Relaxed structures: Fm-3m Li3Sb(110) on I-42d CuGaSe2(110)

3 cells of Li3Sb(110) on 2 of CuGaSe2(110), with [1-1-2] along [1-10]; the film is strained by −1.0% and −2.3% in the plane and +0.2% along its normal. The learned potential PET-MAD placed the film on the substrate, for up to three pairs of terminations. DFT then relaxed up to 6 Å on each side of the interface, with the rest of the substrate held and the rest of the film rigid, and the same atoms of each slab alone.

The interface (24 Cu, 24 Ga, 90 Li, 30 Sb and 48 Se atoms), relaxed in r2SCAN+rVV10:
216
Lattice="4.6083 6.4309 0 -8.9742 6.4309 0 0 0 60.48" pbc="T T F"
Se -3.401 2.473 7.591
Se -5.584 8.904 7.591
Se -7.938 5.701 7.933
Se -1.146 5.7 7.933
Cu -1.494 3.41 8.537
Ga -5.898 6.819 8.511
Ga 0.893 6.819 8.511
Cu -3.676 9.841 8.537
Cu -6.474 9.459 9.733
Cu 0.317 9.459 9.733
Se 0.098 2.423 9.946
Se -4.485 5.522 9.941
Se 2.306 5.522 9.941
Ga -2.25 6.434 9.93
Ga 4.541 6.435 9.93
Se -2.085 8.853 9.946
Ga -1.067 3.226 11.901
Se -7.863 5.647 11.921
Se -1.071 5.647 11.921
Cu -5.586 6.423 11.886
Cu 1.205 6.423 11.886
Se -5.537 8.832 11.877
Se 1.254 8.832 11.877
Ga -3.25 9.657 11.901
Cu 0 0 13.88
Se 0.021 2.399 13.895
Ga -4.487 3.215 13.88
Ga 2.304 3.215 13.88
Se -4.448 5.639 13.864
Se 2.343 5.639 13.864
Cu -2.183 6.431 13.88
Se -2.161 8.83 13.895
Se -1.07 5.615 15.842
Se -3.253 12.045 15.842
Se -3.356 2.424 15.873
Cu -1.091 3.215 15.857
Ga -5.579 6.431 15.857
Ga 1.213 6.431 15.857
Se -5.539 8.855 15.873
Cu -3.274 9.646 15.857
Ga 0 0 17.835
Se 0.039 2.424 17.82
Cu -4.487 3.215 17.835
Cu 2.304 3.215 17.835
Ga -2.183 6.431 17.835
Se -2.144 8.855 17.82
Se -4.466 5.615 17.851
Se 2.326 5.615 17.851
Ga -1.091 3.215 19.813
Se -7.843 5.639 19.829
Se -1.052 5.639 19.829
Cu -5.579 6.431 19.813
Cu 1.213 6.431 19.813
Se -5.557 8.83 19.798
Se 1.234 8.83 19.798
Ga -3.274 9.646 19.813
Cu 0 0 21.791
Se 0.021 2.399 21.807
Ga -4.487 3.215 21.791
Ga 2.304 3.215 21.791
Se -4.448 5.639 21.776
Se 2.343 5.639 21.776
Cu -2.183 6.431 21.791
Se -2.161 8.83 21.807
Se -3.356 2.424 23.784
Cu -1.091 3.215 23.769
Se -1.07 5.615 23.754
Ga -5.579 6.431 23.769
Ga 1.213 6.431 23.769
Se -5.539 8.855 23.784
Cu -3.274 9.646 23.769
Se -3.253 12.045 23.754
Se -2.124 8.822 25.648
Ga -0.032 0.102 25.669
Se 0.087 2.501 25.669
Se -4.428 5.582 25.754
Se 2.347 5.607 25.786
Ga -2.129 6.407 25.796
Cu -6.594 9.637 25.812
Cu 0.116 9.629 25.754
Ga -1.173 3.308 27.577
Se -7.847 5.642 27.627
Ga -3.226 9.629 27.612
Se -5.493 8.725 27.742
Se 1.24 8.714 27.652
Se -1.059 5.694 27.84
Cu -5.484 6.324 27.77
Cu 1.333 6.295 27.891
Cu 3.95 6.446 28.972
Se -0.111 2.313 29.456
Se -2.122 9.16 29.66
Ga -4.173 3.041 29.809
Se -4.43 5.487 29.795
Ga -6.738 9.358 29.76
Se 2.182 5.353 30.016
Li -6.9 5.862 30.109
Cu -2.724 6.968 30.398
Li 3.875 6.747 31.72
Li -0.435 3.129 31.876
Li -0.212 6.554 31.972
Sb 1.639 8.53 32.035
Sb -6.967 8.075 32.135
Li -4.391 9.602 32.054
Li -4.812 6.479 32.152
Li -0.811 9.909 32.288
Li 2.001 4.586 32.441
Li -2.668 4.962 32.43
Sb -2.501 7.822 32.751
Sb -4.856 11.44 34.346
Sb -0.272 4.745 34.376
Li -7.092 6.365 34.383
Li -0.366 8.189 34.43
Li -2.669 3.298 34.527
Li 1.852 6.528 34.48
Li -4.717 7.894 34.477
Li -2.612 9.815 34.531
Li -0.282 1.668 34.579
Li 2.014 3.202 34.581
Sb -4.884 4.884 34.612
Li -2.504 6.296 34.78
Li -0.386 3.257 36.826
Li -2.629 4.865 36.826
Li 1.898 4.865 36.826
Li -4.873 6.473 36.826
Li -0.345 6.473 36.826
Li 4.182 6.473 36.826
Sb -7.116 8.08 36.826
Sb -2.589 8.08 36.826
Sb 1.939 8.08 36.826
Li -4.832 9.688 36.826
Li -0.305 9.688 36.826
Li -2.548 11.296 36.826
Li -0.406 1.649 39.138
Li -2.649 3.257 39.138
Li 1.878 3.257 39.138
Sb -4.893 4.865 39.138
Sb -0.365 4.865 39.138
Li -7.137 6.473 39.138
Li -2.609 6.473 39.138
Li 1.918 6.473 39.138
Li -4.853 8.08 39.138
Li -0.325 8.08 39.138
Li -2.569 9.688 39.138
Sb -4.812 11.296 39.138
Li -0.386 3.257 41.449
Li -2.629 4.865 41.449
Li 1.898 4.865 41.449
Li -4.873 6.473 41.449
Li -0.345 6.473 41.449
Li 4.182 6.473 41.449
Sb -7.116 8.08 41.449
Sb -2.589 8.08 41.449
Sb 1.939 8.08 41.449
Li -4.832 9.688 41.449
Li -0.305 9.688 41.449
Li -2.548 11.296 41.449
Li -0.406 1.649 43.761
Li -2.649 3.257 43.761
Li 1.878 3.257 43.761
Sb -4.893 4.865 43.761
Sb -0.365 4.865 43.761
Li -7.137 6.473 43.761
Li -2.609 6.473 43.761
Li 1.918 6.473 43.761
Li -4.853 8.08 43.761
Li -0.325 8.08 43.761
Li -2.569 9.688 43.761
Sb -4.812 11.296 43.761
Li -0.386 3.257 46.072
Li -2.629 4.865 46.072
Li 1.898 4.865 46.072
Li -4.873 6.473 46.072
Li -0.345 6.473 46.072
Li 4.182 6.473 46.072
Sb -7.116 8.08 46.072
Sb -2.589 8.08 46.072
Sb 1.939 8.08 46.072
Li -4.832 9.688 46.072
Li -0.305 9.688 46.072
Li -2.548 11.296 46.072
Li -0.406 1.649 48.384
Li -2.649 3.257 48.384
Li 1.878 3.257 48.384
Sb -4.893 4.865 48.384
Sb -0.365 4.865 48.384
Li -7.137 6.473 48.384
Li -2.609 6.473 48.384
Li 1.918 6.473 48.384
Li -4.853 8.08 48.384
Li -0.325 8.08 48.384
Li -2.569 9.688 48.384
Sb -4.812 11.296 48.384
Li -0.383 3.313 50.648
Li -4.875 6.417 50.65
Li -0.347 6.417 50.65
Li 4.18 6.417 50.65
Li -4.829 9.744 50.648
Li -0.302 9.744 50.648
Li -2.628 4.863 50.681
Li 1.899 4.863 50.681
Li -2.548 11.293 50.681
Sb -7.116 8.08 50.765
Sb -2.588 8.08 50.765
Sb 1.939 8.08 50.765
Li -0.406 1.649 52.682
Li -4.853 8.08 52.682
Li -0.325 8.08 52.682
Li -2.64 3.46 53.013
Li 1.888 3.46 53.013
Sb -4.894 4.867 52.953
Sb -0.366 4.867 52.953
Li -7.147 6.27 53.017
Li -2.619 6.27 53.017
Li 1.908 6.27 53.017
Li -2.559 9.891 53.013
Sb -4.813 11.298 52.953

The strained slab of Fm-3m Li3Sb(110) alone (90 Li and 30 Sb atoms), relaxed in r2SCAN+rVV10:
120
Lattice="4.6083 6.4309 0 -8.9742 6.4309 0 0 0 34.56" pbc="T T F"
Li -0.384 3.038 6.849
Li -0.302 9.469 6.846
Li -4.849 6.662 6.876
Li -0.322 6.662 6.886
Li 4.207 6.662 6.878
Li -4.831 9.469 6.858
Sb -7.105 8.07 6.952
Sb -2.577 8.07 6.951
Sb 1.952 8.071 6.951
Li -2.616 4.848 7.246
Li 1.916 4.846 7.249
Li -2.535 11.275 7.245
Sb -4.88 4.851 9.137
Sb -0.353 4.851 9.141
Sb -4.8 11.284 9.14
Li -0.379 1.642 9.2
Li -4.832 8.068 9.207
Li -0.3 8.087 9.21
Li -2.638 3.181 9.265
Li 1.892 3.182 9.266
Li -7.12 6.518 9.261
Li -2.586 6.521 9.262
Li 1.935 6.522 9.261
Li -2.559 9.615 9.265
Li -0.384 3.244 11.524
Li -2.627 4.852 11.524
Li 1.9 4.852 11.524
Li -4.871 6.46 11.524
Li -0.343 6.46 11.524
Li 4.184 6.46 11.524
Sb -7.114 8.067 11.524
Sb -2.587 8.067 11.524
Sb 1.941 8.067 11.524
Li -4.83 9.675 11.524
Li -0.303 9.675 11.524
Li -2.546 11.283 11.524
Li -0.404 1.636 13.835
Li -2.647 3.244 13.835
Li 1.88 3.244 13.835
Sb -4.891 4.852 13.835
Sb -0.363 4.852 13.835
Li -7.134 6.46 13.835
Li -2.607 6.46 13.835
Li 1.92 6.46 13.835
Li -4.85 8.067 13.835
Li -0.323 8.067 13.835
Li -2.567 9.675 13.835
Sb -4.81 11.283 13.835
Li -0.384 3.244 16.147
Li -2.627 4.852 16.147
Li 1.9 4.852 16.147
Li -4.871 6.46 16.147
Li -0.343 6.46 16.147
Li 4.184 6.46 16.147
Sb -7.114 8.067 16.147
Sb -2.587 8.067 16.147
Sb 1.941 8.067 16.147
Li -4.83 9.675 16.147
Li -0.303 9.675 16.147
Li -2.546 11.283 16.147
Li -0.404 1.636 18.458
Li -2.647 3.244 18.458
Li 1.88 3.244 18.458
Sb -4.891 4.852 18.458
Sb -0.363 4.852 18.458
Li -7.134 6.46 18.458
Li -2.607 6.46 18.458
Li 1.92 6.46 18.458
Li -4.85 8.067 18.458
Li -0.323 8.067 18.458
Li -2.567 9.675 18.458
Sb -4.81 11.283 18.458
Li -0.384 3.244 20.77
Li -2.627 4.852 20.77
Li 1.9 4.852 20.77
Li -4.871 6.46 20.77
Li -0.343 6.46 20.77
Li 4.184 6.46 20.77
Sb -7.114 8.067 20.77
Sb -2.587 8.067 20.77
Sb 1.941 8.067 20.77
Li -4.83 9.675 20.77
Li -0.303 9.675 20.77
Li -2.546 11.283 20.77
Li -0.404 1.636 23.081
Li -2.647 3.244 23.081
Li 1.88 3.244 23.081
Sb -4.891 4.852 23.081
Sb -0.363 4.852 23.081
Li -7.134 6.46 23.081
Li -2.607 6.46 23.081
Li 1.92 6.46 23.081
Li -4.85 8.067 23.081
Li -0.323 8.067 23.081
Li -2.567 9.675 23.081
Sb -4.81 11.283 23.081
Li -0.381 3.3 25.346
Li -4.873 6.404 25.347
Li -0.345 6.404 25.347
Li 4.182 6.404 25.347
Li -4.827 9.731 25.346
Li -0.3 9.731 25.346
Li -2.626 4.85 25.378
Li 1.901 4.85 25.378
Li -2.546 11.28 25.378
Sb -7.113 8.067 25.462
Sb -2.586 8.067 25.462
Sb 1.942 8.067 25.462
Li -0.404 1.636 27.379
Li -4.851 8.067 27.379
Li -0.323 8.067 27.379
Li -2.637 3.447 27.71
Li 1.89 3.447 27.71
Sb -4.892 4.854 27.651
Sb -0.364 4.854 27.651
Li -7.145 6.257 27.714
Li -2.617 6.257 27.714
Li 1.91 6.257 27.714
Li -2.557 9.878 27.71
Sb -4.811 11.285 27.651
